Relaxed structures: Pnma LaFeO3(100) on P-4m2 AlGaAs2(112) [zincblende (110)]

1 cell of LaFeO3(100) on 1 of AlGaAs2(112), with [001] along [1-10]; the film is strained by +2.4% and +2.1% in the plane and −1.8% along its normal. The learned potential PET-MAD placed the film on the substrate, for up to three pairs of terminations. DFT then relaxed up to 6 Å on each side of the interface, with the rest of the substrate held and the rest of the film rigid, and the same atoms of each slab alone.

The interface (11 Al, 22 As, 14 Fe, 11 Ga, 14 La and 42 O atoms), relaxed in r2SCAN+rVV10:
114
Lattice="5.6511 0 0 0 8.0066 0 0 0 53.76" pbc="T T F"
As 4.044 1.961 6.829
As 4.072 5.956 6.838
Ga 5.232 3.949 7.514
Al 5.232 7.971 7.503
Ga 2.84 1.949 8.988
Al 2.84 5.964 8.962
As 1.424 3.96 9.087
As 1.417 7.957 9.073
As 4.205 5.951 11.036
As 4.22 1.963 11.055
Al 5.641 3.962 11.083
Ga 5.63 7.954 11.081
Al 2.825 1.95 13.063
As 1.413 3.95 13.061
Ga 2.825 5.953 13.063
As 1.413 7.957 13.066
As 4.238 1.955 15.063
Ga 0 3.959 15.065
As 4.238 5.963 15.067
Al 0 7.962 15.065
Ga 2.825 1.965 17.067
As 1.413 3.969 17.069
Al 2.825 5.968 17.067
As 1.413 7.968 17.065
As 4.238 1.974 19.07
Al 0 3.974 19.068
As 4.238 5.973 19.066
Ga 0 7.977 19.068
Al 2.825 1.98 21.07
As 1.413 3.979 21.068
Ga 2.825 5.983 21.07
As 1.413 7.987 21.072
As 4.251 1.968 23.058
Ga 5.649 3.982 23.069
As 4.231 5.979 23.076
Al 0.004 7.968 23.071
Ga 2.847 1.976 25.064
As 1.433 3.972 25.054
Al 2.875 5.96 25.123
As 1.446 7.966 25.054
Ga 5.586 0.017 26.96
Al 0.008 3.912 27.024
As 4.108 1.987 27.136
As 4.218 5.947 27.171
O 0.99 0.086 28.608
O 0.951 3.855 28.558
La 2.147 5.985 29.561
La 2.338 1.959 29.752
Fe 5.207 0.024 29.9
Fe 5.191 3.916 29.91
O 4.888 1.97 30.131
O 5.477 5.969 30.131
O 3.386 4.155 30.602
O 3.391 7.792 30.601
O 0.772 0.173 31.39
O 0.776 3.76 31.378
O 2.8 1.968 32.38
Fe 2.475 3.952 32.396
Fe 2.475 7.992 32.4
O 2.16 5.971 32.516
La 5.371 5.973 32.459
La 5.306 1.968 32.607
O 4.089 4.219 33.55
O 4.09 7.723 33.552
O 1.268 0.227 34.017
O 1.263 3.709 34.016
La 2.464 5.972 35.039
O 4.889 1.968 35.094
Fe 5.283 3.97 35.166
O 0.025 5.972 35.239
Fe 5.283 7.974 35.166
La 2.45 1.969 35.295
O 3.651 4.233 36.317
O 3.648 7.711 36.316
O 0.822 0.228 36.739
O 0.825 3.708 36.737
O 2.851 1.969 37.815
La 5.275 5.972 37.76
Fe 2.457 3.97 37.888
Fe 2.458 7.974 37.887
La 5.29 1.969 38.016
O 2.063 5.971 37.961
O 4.089 4.232 39.037
O 4.091 7.712 39.039
O 1.268 0.227 39.46
O 1.263 3.709 39.459
O 4.889 1.968 40.537
La 2.464 5.972 40.481
Fe 5.283 3.97 40.609
Fe 5.283 7.974 40.609
La 2.45 1.969 40.737
O 0.025 5.972 40.682
O 3.651 4.233 41.76
O 3.648 7.711 41.759
O 0.855 0.255 42.157
O 0.858 3.679 42.157
La 5.275 5.972 43.151
Fe 2.429 3.989 43.331
O 2.052 5.97 43.345
Fe 2.428 7.957 43.33
O 2.787 1.969 43.357
La 5.344 1.968 43.465
O 4.063 4.271 44.342
O 4.061 7.667 44.342
O 1.21 0.214 44.987
O 1.207 3.723 44.992
O 5.004 1.962 45.847
Fe 5.13 4.078 45.912
La 2.522 5.975 45.947
Fe 5.127 7.871 45.911
O 0.052 5.974 46.01
La 2.679 1.971 46.137
O 3.566 4.077 46.959
O 3.561 7.864 46.958

The strained slab of Pnma LaFeO3(100) alone (14 Fe, 14 La and 42 O atoms), relaxed in r2SCAN+rVV10:
70
Lattice="5.6511 0 0 0 8.0066 0 0 0 32" pbc="T T F"
O 1.404 0.075 6.923
O 1.407 3.857 6.922
O 4.892 1.967 7.816
La 2.277 5.969 7.755
Fe 5.451 0.063 7.912
La 2.447 1.966 7.937
Fe 5.453 3.868 7.91
O 5.564 5.968 8.007
O 3.665 4.219 8.886
O 3.666 7.721 8.883
O 0.822 0.274 9.511
O 0.822 3.658 9.51
La 5.228 5.968 10.407
O 2.869 1.966 10.518
Fe 2.491 3.963 10.537
O 2.077 5.97 10.535
Fe 2.491 7.977 10.537
La 5.284 1.967 10.73
O 4.064 4.273 11.71
O 4.066 7.666 11.708
O 1.269 0.226 12.133
O 1.264 3.708 12.131
O 4.89 1.966 13.209
La 2.465 5.97 13.154
Fe 5.284 3.968 13.281
Fe 5.284 7.973 13.282
La 2.451 1.968 13.41
O 0.026 5.971 13.354
O 3.652 4.231 14.432
O 3.65 7.71 14.431
O 0.823 0.227 14.854
O 0.826 3.707 14.852
O 2.852 1.968 15.93
La 5.276 5.971 15.876
Fe 2.458 3.969 16.003
Fe 2.459 7.972 16.002
La 5.291 1.968 16.131
O 2.064 5.97 16.076
O 4.09 4.23 17.152
O 4.092 7.71 17.154
O 1.269 0.226 17.575
O 1.264 3.708 17.574
La 2.465 5.97 18.597
O 4.89 1.966 18.652
Fe 5.284 3.968 18.724
Fe 5.284 7.973 18.724
O 0.026 5.971 18.797
La 2.451 1.968 18.853
O 3.652 4.231 19.875
O 3.65 7.71 19.874
O 0.856 0.254 20.272
O 0.859 3.678 20.271
La 5.276 5.971 21.266
Fe 2.43 3.987 21.446
Fe 2.429 7.955 21.445
O 2.788 1.968 21.472
O 2.053 5.969 21.46
La 5.345 1.966 21.581
O 4.064 4.269 22.457
O 4.062 7.665 22.457
O 1.211 0.213 23.102
O 1.208 3.721 23.107
O 5.005 1.96 23.962
Fe 5.131 4.077 24.027
Fe 5.128 7.869 24.026
O 0.053 5.973 24.125
La 2.523 5.973 24.062
La 2.68 1.969 24.252
O 3.567 4.076 25.074
O 3.562 7.863 25.074

The interface (11 Al, 22 As, 14 Fe, 11 Ga, 14 La and 42 O atoms), relaxed in r2SCAN+rVV10:
114
Lattice="5.6511 0 0 0 8.0066 0 0 0 53.76" pbc="T T F"
As 4.044 1.961 6.721
As 4.072 5.956 6.73
Ga 5.232 3.949 7.406
Al 5.232 7.971 7.395
Ga 2.84 1.949 8.879
Al 2.84 5.964 8.854
As 1.424 3.96 8.979
As 1.417 7.957 8.965
As 4.22 1.963 10.947
As 4.205 5.951 10.928
Al 5.641 3.962 10.975
Ga 5.63 7.954 10.973
Al 2.825 1.95 12.955
As 1.413 3.95 12.953
Ga 2.825 5.953 12.955
As 1.413 7.957 12.958
As 4.238 1.955 14.955
Ga 0 3.959 14.957
As 4.238 5.963 14.959
Al 0 7.962 14.957
Ga 2.825 1.965 16.959
As 1.413 3.969 16.961
Al 2.825 5.968 16.959
As 1.413 7.968 16.957
As 4.238 1.974 18.962
Al 0 3.974 18.96
As 4.238 5.973 18.958
Ga 0 7.977 18.96
Al 2.825 1.98 20.962
As 1.413 3.979 20.96
Ga 2.825 5.983 20.962
As 1.413 7.987 20.964
As 4.232 1.969 22.952
Ga 5.638 3.974 22.964
As 4.232 5.982 22.951
Al 5.647 7.979 22.966
Ga 2.798 1.982 24.935
Al 2.793 5.964 24.93
As 1.387 3.972 24.971
As 1.405 7.977 24.971
Ga 5.481 7.948 26.845
Al 5.555 4 26.924
As 4.076 1.991 26.986
As 4.057 5.953 26.963
O 0.569 4.066 28.583
O 0.537 7.85 28.644
La 5.129 1.941 29.74
Fe 2.063 4.019 29.792
La 4.946 5.969 29.838
Fe 2.053 7.893 29.79
O 1.854 1.957 30.019
O 2.415 5.956 30.001
O 3.809 0.136 30.703
O 3.81 3.769 30.699
O 0.859 4.181 31.324
O 0.867 7.737 31.342
La 2.043 1.953 32.366
Fe 4.859 3.975 32.423
O 4.511 5.957 32.419
Fe 4.859 7.939 32.429
O 5.206 1.954 32.489
La 2.041 5.957 32.555
O 3.249 0.225 33.556
O 3.25 3.684 33.553
O 0.427 4.216 34.001
O 0.422 7.698 34.002
La 4.877 1.954 35.024
O 2.453 5.958 35.079
O 1.665 1.954 35.224
Fe 2.058 3.956 35.152
Fe 2.059 7.958 35.152
La 4.891 5.956 35.28
O 3.693 0.214 36.301
O 3.69 3.693 36.302
O 0.865 4.217 36.722
O 0.868 7.697 36.724
La 2.066 1.953 37.745
O 4.49 5.957 37.8
O 5.278 1.955 37.946
Fe 4.885 3.955 37.873
Fe 4.884 7.959 37.872
La 2.052 5.957 38.001
O 3.25 0.214 39.024
O 3.252 3.694 39.022
O 0.427 4.216 39.444
O 0.422 7.698 39.445
La 4.877 1.954 40.467
O 2.453 5.958 40.522
Fe 2.058 3.956 40.594
Fe 2.059 7.958 40.594
O 1.665 1.954 40.667
La 4.891 5.956 40.723
O 3.693 0.214 41.744
O 3.69 3.693 41.745
O 0.804 4.279 42.028
O 0.851 7.596 42.183
La 2.13 2.078 43.243
Fe 4.865 7.962 43.23
O 5.373 1.836 43.339
Fe 4.954 3.908 43.278
O 4.56 5.995 43.381
La 2.028 5.934 43.485
O 3.281 0.218 44.373
O 0.748 4.171 44.508
O 3.622 3.56 44.561
O 0.605 7.653 45.279
La 4.847 1.889 45.932
Fe 2.239 0.154 46.007
O 1.818 2.041 46.036
O 2.422 5.535 46.149
La 4.7 5.861 46.085
Fe 1.574 3.905 46.173
O 3.757 0.013 46.999
O 5.573 3.913 47.068

The strained slab of Pnma LaFeO3(100) alone (14 Fe, 14 La and 42 O atoms), relaxed in r2SCAN+rVV10:
70
Lattice="5.6511 0 0 0 8.0066 0 0 0 32" pbc="T T F"
O 0.293 4.065 6.863
O 0.287 7.849 6.863
La 5.069 1.953 7.695
O 2.454 5.961 7.763
O 1.78 1.949 7.95
Fe 1.895 4.055 7.854
La 4.9 5.958 7.877
Fe 1.892 7.862 7.854
O 3.679 0.204 8.829
O 3.674 3.706 8.821
O 0.869 4.263 9.452
O 0.868 7.651 9.453
La 2.114 1.954 10.346
O 5.263 1.956 10.471
Fe 4.852 3.962 10.476
O 4.474 5.956 10.457
Fe 4.85 7.954 10.475
La 2.058 5.958 10.668
O 3.277 0.257 11.647
O 3.279 3.652 11.645
O 0.425 4.217 12.067
O 0.421 7.699 12.068
La 4.876 1.955 13.089
O 2.451 5.959 13.145
Fe 2.057 3.957 13.217
Fe 2.057 7.959 13.217
O 1.663 1.955 13.29
La 4.89 5.957 13.345
O 3.691 0.215 14.367
O 3.688 3.694 14.367
O 0.864 4.218 14.788
O 0.867 7.699 14.79
La 2.065 1.954 15.811
Fe 4.883 3.956 15.939
O 4.489 5.958 15.866
Fe 4.882 7.96 15.938
O 5.277 1.956 16.012
La 2.05 5.958 16.067
O 3.249 0.215 17.09
O 3.251 3.695 17.088
O 0.425 4.217 17.51
O 0.421 7.699 17.511
La 4.876 1.955 18.532
O 2.451 5.959 18.588
O 1.663 1.955 18.733
Fe 2.057 3.957 18.66
Fe 2.057 7.959 18.66
La 4.89 5.957 18.788
O 3.691 0.215 19.81
O 3.688 3.694 19.81
O 0.802 4.28 20.093
O 0.849 7.597 20.248
La 2.128 2.079 21.308
Fe 4.952 3.909 21.343
Fe 4.864 7.963 21.295
O 5.372 1.837 21.404
O 4.558 5.996 21.447
La 2.027 5.935 21.551
O 3.28 0.219 22.439
O 3.621 3.561 22.627
O 0.747 4.172 22.573
O 0.604 7.654 23.345
La 4.845 1.89 23.998
Fe 2.237 0.156 24.072
O 1.817 2.042 24.102
Fe 1.572 3.906 24.239
O 2.42 5.536 24.214
La 4.698 5.862 24.151
O 3.756 0.014 25.065
O 5.571 3.914 25.134
